Relaxed structures: amorphous Zn52Si30Ga12Al6 oxide

A learned potential made each cell by melting and quenching, and DFT then relaxed it at 0 K.

A cell of the glass, with its volume free (Al3Ga5O57Si12Zn21), relaxed in r2SCAN+rVV10:
98
Lattice="10.7421 0 0 0 10.7421 0 0 0 10.7421" pbc="T T T"
O 1.591 1.397 0.122
O 4.311 2.872 0.304
O 6.682 4.335 0.335
O 3.625 10.465 0.443
O 3.077 7.339 0.539
O 9.864 3.599 0.575
Si 7.033 0.404 0.832
O 7.586 9.6 0.811
O 5.817 7.56 1.027
Si 5.298 3.922 1.108
Zn 1.357 7.369 1.195
O 0.228 8.867 1.306
Zn 8.063 3.446 1.411
O 8.27 7.051 1.438
Zn 9.88 0.789 1.47
O 8.07 1.453 1.508
Zn 2.575 2.488 1.468
O 4.364 5.102 1.567
Al 4.334 6.822 1.643
Si 7.19 8.225 1.656
O 5.732 0.33 1.779
Si 4.177 10.738 1.95
Zn 0.046 4.257 2.157
O 0.553 6.091 2.307
O 5.878 3.075 2.387
O 3.441 1.208 2.707
O 1.386 3.116 2.829
O 3.959 9.405 2.794
Zn 9.416 6.548 2.919
O 0.052 0.446 3.022
O 8.911 4.282 2.98
O 6.897 8.628 3.211
Zn 0.194 9.297 3.275
O 3.958 6.958 3.365
O 1.786 8.344 3.921
O 9.37 8.338 3.911
Si 3.408 8.392 3.919
Ga 0.787 1.814 3.973
Si 5.864 3.481 3.962
O 6.19 5.071 4.056
Zn 1.379 6.332 4.074
Ga 8.72 3.372 4.535
Si 7.901 8.695 4.511
Zn 3.771 1.511 4.675
O 7.049 2.562 4.654
O 4.462 3.287 4.707
O 10.326 5.962 4.739
Zn 4.398 5.534 4.931
O 10.127 2.363 5.082
O 1.959 1.177 5.222
O 7.932 10.174 5.187
O 4.118 8.659 5.329
O 2.592 5.765 5.393
Zn 7.16 5.769 5.548
O 7.388 7.649 5.652
Zn 6.8 0.926 5.822
O 4.937 0.403 5.854
O 8.623 4.535 6.067
Si 9.971 5.501 6.21
Si 4.348 9.746 6.539
Zn 9.27 10.53 6.525
Al 1.531 0.366 6.699
O 5.577 5.711 6.718
O 0.247 9.907 6.712
O 0.394 4.593 6.911
Zn 10.143 2.682 7.001
O 8.285 1.336 7.105
Ga 2.089 5.429 7.096
O 2.846 10.038 7.105
O 9.622 6.724 7.2
Zn 6.303 7.54 7.448
O 5.315 9.118 7.638
O 0.952 1.656 7.788
O 3.341 4.234 7.778
Zn 1.23 8.622 7.826
Al 5.041 4.68 8.053
O 2.082 6.954 8.141
O 5.85 3.108 8.433
Zn 2.293 2.887 8.613
Zn 7.653 2.224 8.677
Si 9.246 6.96 8.766
O 9.45 3.101 8.86
O 7.635 7.09 8.906
O 3.434 1.191 9.042
O 10.139 8.263 9.107
O 5.036 5.864 9.358
Zn 0.042 1.581 9.537
Zn 3.406 6.814 9.495
O 1.568 9.877 9.531
Ga 5.035 1.924 9.608
O 1.101 3.986 9.662
O 9.727 5.688 9.659
Si 10.267 4.178 9.852
Si 2.546 0.285 10.135
O 6.603 1.036 10.087
O 9.705 0.29 10.36
Zn 6.684 6.232 10.416
Ga 10.616 9.455 10.393

A cell of the glass, with its volume free (Al2Ga4O57Si13Zn22), relaxed in r2SCAN+rVV10:
98
Lattice="10.7861 0 0 0 10.7861 0 0 0 10.7861" pbc="T T T"
O 2.387 10.124 0.11
O 9.645 6.588 0.21
Zn 2.751 6.45 0.301
Zn 0.839 9.012 0.321
O 7.309 9.59 0.348
O 0.759 2.333 0.549
O 4.315 3.525 0.535
Zn 2.33 1.202 0.605
O 4.566 6.106 0.588
Zn 6.313 6.267 1.133
O 4.754 9.425 1.127
Zn 8.494 0.109 1.249
O 10.17 4.328 1.293
Zn 7.589 3.365 1.442
O 10.117 9.757 1.417
O 1.454 7.441 1.45
Si 9.395 5.709 1.562
Si 6.302 9.365 1.628
O 9.07 1.938 1.651
Si 10.497 2.785 1.658
O 7.86 5.325 1.864
Si 4.485 2.929 2.01
O 3.561 1.595 2.111
O 6.062 2.576 2.217
O 6.535 7.894 2.333
O 1.228 0.342 2.567
O 6.918 10.501 2.612
O 10.081 6.516 2.8
Si 0.025 10.15 2.839
Si 0.754 7.236 2.876
O 4.052 3.987 3.149
O 0.152 2.82 3.246
Zn 6.579 1.312 3.616
O 0.482 8.718 3.56
Zn 2.669 0.909 3.687
O 9.723 0.013 3.913
O 1.666 6.451 3.939
Ga 6.52 7.445 4.156
Ga 9.637 1.877 4.262
O 7.946 2.491 4.342
O 6.359 5.591 4.33
Al 4.851 4.705 4.48
O 5.12 0.816 4.733
O 4.909 8.06 4.817
Zn 1.275 3.304 4.899
Zn 7.657 4.249 5.033
Zn 4.448 9.867 5.001
O 7.923 8.174 5.058
O 2.503 10.265 5.081
O 2.751 2.16 5.318
O 3.698 5.596 5.406
Si 2.158 6.046 5.443
Zn 8.952 9.74 5.408
Zn 1.288 8.9 5.519
O 10.643 2.239 5.741
O 5.347 3.509 5.725
Al 4.449 2.014 5.8
O 9.077 5.162 5.833
Zn 9.236 6.98 5.821
O 1.187 4.898 6
O 2.317 7.411 6.337
O 10.336 8.53 6.264
Ga 4.256 7.535 6.515
Zn 2.279 0.615 6.696
O 8.858 0.456 6.778
Zn 10.318 4.503 7.123
O 4.199 9.337 7.078
O 4.178 1.096 7.307
Ga 10.4 1.519 7.402
Zn 5.447 4.653 7.358
O 5.36 6.582 7.559
O 6.457 10.511 7.624
O 0.769 0.121 7.739
O 7.214 3.841 7.907
Si 4.862 10.525 7.938
Si 7.955 0.057 8.087
Zn 10.633 9.197 8.077
O 10.617 3.052 8.362
O 9.807 5.898 8.52
O 8.726 9.565 8.732
O 4.213 4.482 8.843
O 7.988 1.388 9.024
Zn 8.028 5.293 9.137
Si 7.106 2.776 9.156
O 5.572 2.293 9.395
Zn 4.923 6.502 9.478
O 0.373 8.016 9.495
O 4.62 10.371 9.51
O 2.805 2.319 9.64
Zn 1.168 3.461 9.721
Si 10.74 6.452 9.739
Si 4.194 3.15 9.751
Zn 7.834 8.289 9.84
O 3.506 7.977 9.886
O 6.964 6.667 9.965
O 1.233 5.486 10.056
O 7.726 3.668 10.35
Si 3.812 9.406 10.554

A cell of the glass, with its volume free (Al2Ga6O57Si12Zn21), relaxed in r2SCAN+rVV10:
98
Lattice="10.6253 0 0 0 10.6253 0 0 0 10.6253" pbc="T T T"
O 8.196 3.561 0.138
O 2.041 6.919 0.223
Zn 3.387 8.314 0.217
O 3.634 10.318 0.307
Zn 7.883 1.591 0.499
Ga 6.458 4.142 0.569
O 3.449 2.377 0.662
Si 2.652 0.889 0.81
O 0.041 3.952 1.125
O 6.775 5.859 1.095
O 4.9 7.847 1.264
O 6.024 2.617 1.448
O 4.374 5.149 1.613
Si 5.332 6.415 1.716
O 10.315 10.443 1.71
Zn 8.57 6.341 1.797
O 10.367 7.468 2.06
O 7.821 8.215 2.213
O 2.235 0.709 2.332
O 8.055 1.117 2.313
Zn 4.177 3.389 2.309
Ga 9.442 9.057 2.367
Si 10.574 4.197 2.744
Ga 6.742 2.109 3.107
O 9.036 4.716 3.096
Zn 9.736 0.986 3.245
O 0.19 2.695 3.347
O 1.052 5.212 3.316
O 5.819 6.591 3.37
Ga 0.854 7 3.478
Al 1.757 1.816 3.572
Ga 6.739 8.242 3.648
O 5.308 1.118 3.739
O 3.039 2.928 3.736
O 5.847 3.661 3.834
O 2.213 8.107 4.027
O 5.137 9.076 3.979
O 9.521 9.671 4.144
Al 5.722 5.226 4.472
Zn 3.894 7.541 4.701
Si 5.041 10.514 4.724
O 0.955 0.82 4.816
O 7.927 2.045 4.772
Zn 8.501 4.041 4.879
Zn 4.431 2.644 5.031
O 10.362 7.302 5.016
Zn 1.915 9.77 4.977
O 4.108 5.557 5.115
O 7.72 8.145 5.236
Si 9.327 8.565 5.322
O 3.608 0.198 5.413
O 7.041 5.315 5.633
O 6.379 10.542 5.743
Si 7.133 1.381 6.031
Zn 0.186 2.005 6.158
O 9.888 3.653 6.189
O 4.607 8.137 6.447
O 5.914 2.341 6.478
O 3.286 3.349 6.491
Si 3.638 4.921 6.589
Zn 0.891 6.943 6.698
O 9.7 9.125 6.778
Zn 6.482 8.612 6.932
O 1.995 8.712 6.92
O 8.192 1.126 7.236
Zn 3.126 1.226 7.197
O 2.443 5.829 7.194
Si 6.685 5.513 7.255
O 5.093 5.109 7.411
O 1.138 1.163 7.63
Si 3.548 8.638 7.603
Ga 9.473 4.618 7.693
O 10.023 6.348 7.758
O 7.118 6.948 7.794
Zn 0.58 9.861 7.851
O 7.587 4.351 7.989
O 3.953 10.157 7.988
Zn 6.045 2.899 8.319
Zn 8.906 7.911 8.342
O 7.477 9.449 8.44
Si 7.858 0.366 8.669
O 4.038 1.984 8.789
O 3.652 7.719 8.913
Zn 1.13 2.517 9.126
O 10.257 3.777 9.17
Zn 2.61 6.019 9.264
O 6.57 1.163 9.356
O 2.502 4.034 9.441
O 10.455 8.804 9.412
Zn 4.833 0.256 9.532
O 9.025 0.75 9.713
O 5.223 3.952 9.828
Si 3.782 3.166 9.866
O 1.402 1.083 10.405
Zn 10.547 10.432 10.479
Si 9.621 4.338 10.574
O 9.384 5.942 10.597
Zn 0.246 7.285 10.622

A cell of the glass, with its volume free (Al3Ga5O57Si12Zn21), relaxed in r2SCAN+rVV10:
98
Lattice="10.5008 0 0 0 10.5008 0 0 0 10.5008" pbc="T T T"
Si 9.963 0.116 0.548
O 2.251 2.759 0.522
O 5.225 9.054 0.52
Al 4.795 0.298 0.615
Zn 2.162 9.231 0.593
O 9.722 6.463 0.872
O 2.356 5.946 0.987
Zn 8.446 2.816 1.061
O 5.68 1.762 1.164
O 0.518 1.049 1.33
Si 5.567 3.351 1.268
O 6.96 4.157 1.538
O 9.293 9.61 1.605
Si 1.154 2.503 1.691
O 0.112 3.733 1.697
Ga 7.037 6.083 1.986
Zn 0.781 6.798 1.967
O 7.332 8.004 2.149
O 1.664 8.475 2.228
O 4.408 3.855 2.254
Zn 3.698 5.711 2.25
O 4.089 10.366 2.3
Zn 5.254 8.623 2.534
O 8.734 1.998 2.738
O 5.338 6.605 2.687
Si 8.408 9.008 2.798
O 1.83 2.194 3.15
Zn 9.679 4.618 3.181
O 8.117 5.658 3.411
Ga 3.167 0.839 3.538
O 7.512 10.204 3.46
O 0.719 5.811 3.705
Si 8.042 1.199 3.914
O 9.449 8.407 3.907
Zn 0.892 8.776 3.938
Zn 4.231 3.772 4.232
O 3.279 5.506 4.175
Zn 0.45 2.203 4.595
O 2.16 10.199 4.646
O 4.147 1.915 4.658
O 6.876 1.877 4.739
Zn 5.564 6.503 4.711
Zn 8.609 6.862 4.806
O 9.765 3.624 4.851
Si 1.868 5.963 4.853
O 5.05 8.37 4.897
O 9.295 0.872 5.023
O 5.589 4.713 5.349
O 1.815 7.553 5.274
Zn 3.325 8.708 5.59
Al 5.499 1.491 5.685
O 7.112 7.261 6.038
O 1.644 2.081 6.068
O 9.538 5.869 6.235
Si 9.361 4.254 6.274
O 1.793 5.169 6.284
Al 6.187 8.837 6.312
Ga 1.702 0.348 6.385
O 5.337 10.455 6.424
Si 9.085 0.167 6.513
O 7.913 9.567 6.525
O 7.841 3.915 6.648
Si 6.275 4.175 6.697
O 0.06 10.054 6.823
O 5.571 2.721 6.992
Zn 1.873 3.511 7.328
Zn 8.418 7.733 7.443
O 2.674 9.64 7.37
O 10.29 3.632 7.471
Zn 0.574 6.118 7.503
O 8.628 1.204 7.701
O 6.004 5.108 7.997
O 5.497 8.369 7.989
Zn 4.401 10.005 8.173
O 10.121 7.572 8.275
Zn 1.054 8.915 8.364
O 3.139 2.53 8.545
Zn 5.06 2.34 8.804
Ga 9.674 2.358 8.764
Zn 7.514 0.155 9.102
O 0.832 1.542 9.066
O 1.32 5.333 9.183
O 3.904 5.872 9.294
O 7.873 8.703 9.347
O 5.6 0.581 9.358
Si 5.394 5.322 9.461
O 2.268 7.865 9.635
Si 2.288 1.778 9.71
Ga 6.144 8.142 9.725
O 8.992 3.614 9.899
Si 2.456 6.279 9.905
O 0.267 9.566 10.11
O 3.093 0.409 10.239
O 5.274 3.827 10.157
Zn 9.487 7.899 10.174
O 8.817 1.015 10.332
Zn 10.305 4.898 10.416
O 6.286 6.349 10.371

A cell of the glass, with its volume free (Al3Ga5O58Si12Zn22), relaxed in r2SCAN+rVV10:
100
Lattice="10.7617 0 0 0 10.7617 0 0 0 10.7617" pbc="T T T"
O 2.933 10.121 0.174
Zn 3.028 1.253 0.348
O 9.175 1.575 0.45
O 9.039 9.647 0.568
Zn 8.869 7.633 0.732
O 8.577 4.115 0.808
O 2.003 2.742 0.967
O 4.642 8.065 1.072
O 10.227 6.204 1.232
Zn 1.437 6.519 1.211
O 1.167 8.472 1.169
Si 5.81 1.115 1.279
O 6.607 10.502 1.325
O 6.656 2.363 1.884
Si 9.566 4.882 1.877
Zn 3.923 9.626 1.929
O 4.307 0.99 1.968
Zn 6.575 4.25 2.203
Si 1.562 3.55 2.321
O 10.717 3.82 2.347
O 2.259 5.035 2.274
Ga 8.142 9.867 2.27
Zn 6.025 7.611 2.44
O 7.859 8.062 2.385
O 5.596 5.754 2.603
Zn 0.787 9.653 2.72
O 8.457 5.28 2.965
O 9.867 10.245 3.085
Zn 3.868 5.554 3.264
O 2.498 10.076 3.405
Zn 7.719 2.026 3.553
O 2.057 2.653 3.628
O 5.1 9.11 3.575
Zn 3.375 1.064 3.738
O 7.449 0.087 3.856
O 6.852 3.613 4.313
O 3.028 6.97 4.45
O 9.361 2.105 4.647
Ga 7.752 5.207 4.631
Zn 3.461 8.852 4.643
Al 5.966 10.252 4.581
Zn 9.325 0.033 4.774
O 4.137 4.22 4.754
O 4.98 0.939 4.856
Ga 2.446 3.613 5.216
O 1.373 5.094 5.334
Zn 5.452 2.735 5.364
O 6.652 6.457 5.511
O 9.219 4.665 5.636
O 8.983 7.529 5.696
Si 2.247 6.415 5.779
Si 9.335 3.057 5.939
O 6.417 9.066 5.934
Zn 5.035 5.479 6.07
Si 7.491 7.783 6.157
Zn 10.302 6.227 6.32
O 1.179 7.486 6.389
O 2.957 2.457 6.542
O 3.694 9.193 6.544
O 8.782 10.425 6.489
O 10.692 2.839 6.844
O 3.359 5.981 6.9
O 8.134 2.713 6.982
O 5.75 3.913 7.027
O 1.311 0.061 7.353
Ga 5.18 8.771 7.494
Zn 2.011 8.979 7.451
Zn 10.285 10.531 7.561
Zn 7.749 0.812 7.652
O 5.899 1.252 7.807
Al 2.151 1.499 7.782
O 7.282 7.823 7.79
Zn 4.203 3.214 7.941
O 0.265 5.236 7.924
Al 7.175 3.759 8.078
Si 0.187 3.664 8.254
O 7.757 5.359 8.404
O 4.712 7.46 8.73
O 1.519 2.869 8.772
O 3.507 1.104 8.851
Zn 3.497 6.021 8.925
O 9.114 0.255 9.003
Si 7.898 6.837 8.987
Si 5.083 0.671 9.05
O 5.456 9.828 9.097
Zn 0.435 6.699 9.254
O 1.41 8.526 9.257
O 9.903 3.412 9.441
O 9.395 7.266 9.426
O 4.082 4.249 9.47
O 7.372 2.87 9.578
O 1.927 5.881 10.186
Zn 2.395 3.985 10.293
O 7.057 7.262 10.329
Ga 5.45 8.203 10.261
Si 8.714 2.947 10.438
Si 9.614 0.147 10.53
O 5.311 1.363 10.498
O 0.49 10.718 10.545
Si 1.507 9.412 10.619

A cell of the glass, with its volume free (Al2Ga4O56Si13Zn21), relaxed in r2SCAN+rVV10:
96
Lattice="10.6446 0 0 0 10.6446 0 0 0 10.6446" pbc="T T T"
O 2.257 2.867 0.239
Zn 9.403 7.509 0.171
O 9.148 2.023 0.438
Ga 4.935 3.431 0.379
O 3.864 4.944 0.591
Al 4.404 9.473 0.638
Zn 10.125 0.342 0.712
Si 2.302 4.391 0.672
O 7.359 6.896 0.705
O 2.696 8.651 0.765
O 6.817 3.454 0.964
O 6.088 9.651 1.061
O 10.55 7.441 1.696
Al 8.048 2.281 1.759
Zn 6.789 8.183 2.034
O 4.635 2.656 2.058
Zn 1.19 8.797 2.056
O 1.774 4.67 2.193
O 3.913 10.64 2.15
O 7.97 0.691 2.481
O 10.406 10.257 2.498
Si 3.789 1.468 2.828
Zn 6.089 3.894 2.914
O 5.169 7.625 2.943
O 2.193 1.76 3.09
O 8.129 3.397 3.142
O 8.231 8.71 3.246
Si 8.947 10.278 3.214
Zn 9.668 7.063 3.266
O 4.036 5.273 3.434
Si 2.446 5.045 3.603
Zn 4.068 9.147 3.561
O 2.182 8.867 3.795
O 10.527 2.922 3.858
O 6.465 5.458 3.99
Si 5.106 6.388 3.995
O 1.758 6.337 4.241
O 4.492 1.673 4.305
Si 1.392 2.507 4.291
Si 9.245 3.833 4.256
O 9.546 5.448 4.312
O 2.207 3.86 4.668
O 5.423 9.974 4.652
Si 1.568 7.817 4.841
Zn 7.16 9.272 4.843
O 8.882 10.541 4.827
O 10.575 7.962 4.961
O 4.717 7.015 5.401
Si 4.73 0.549 5.466
O 1.248 1.661 5.639
O 8.631 3.588 5.751
Zn 7.187 5.011 5.812
O 3.262 10.628 5.897
Zn 10.072 9.679 6.018
Zn 9.943 6.373 6.114
O 2.153 7.899 6.336
Si 2.013 0.675 6.692
O 5.551 1.094 6.734
O 8.071 6.526 6.683
O 7.021 9.032 6.704
O 5.589 4.551 6.765
Zn 4.415 6.025 6.942
O 0.874 10.263 7.107
Zn 7.216 0.263 7.34
Zn 9.364 2.788 7.371
Si 7.909 7.933 7.5
O 0.612 6.139 7.552
O 9.411 8.537 7.583
O 8.997 0.912 7.823
Si 1.835 7.235 7.776
O 2.668 1.425 7.957
O 3.193 6.475 8.265
Ga 6.07 3.921 8.37
O 0.179 3.365 8.492
Zn 4.631 1.033 8.633
O 7.827 3.475 8.657
Zn 10.119 10.085 8.675
O 7.123 7.805 8.932
O 1.44 8.251 8.958
Ga 0.197 5.074 9.101
O 6.593 0.545 9.199
Zn 1.46 2.139 9.316
O 4.905 2.873 9.31
Zn 8.105 1.719 9.493
O 6.129 5.413 9.584
Ga 2.166 9.685 9.849
O 3.883 10.31 9.801
O 9.376 5.787 9.895
O 0.842 0.298 9.963
Si 6.314 6.945 10.086
O 1.565 5.461 10.319
Zn 3.205 6.766 10.307
Zn 7.308 9.83 10.299
Zn 7.963 4.626 10.359
O 4.916 7.691 10.432
O 9.17 9.442 10.384
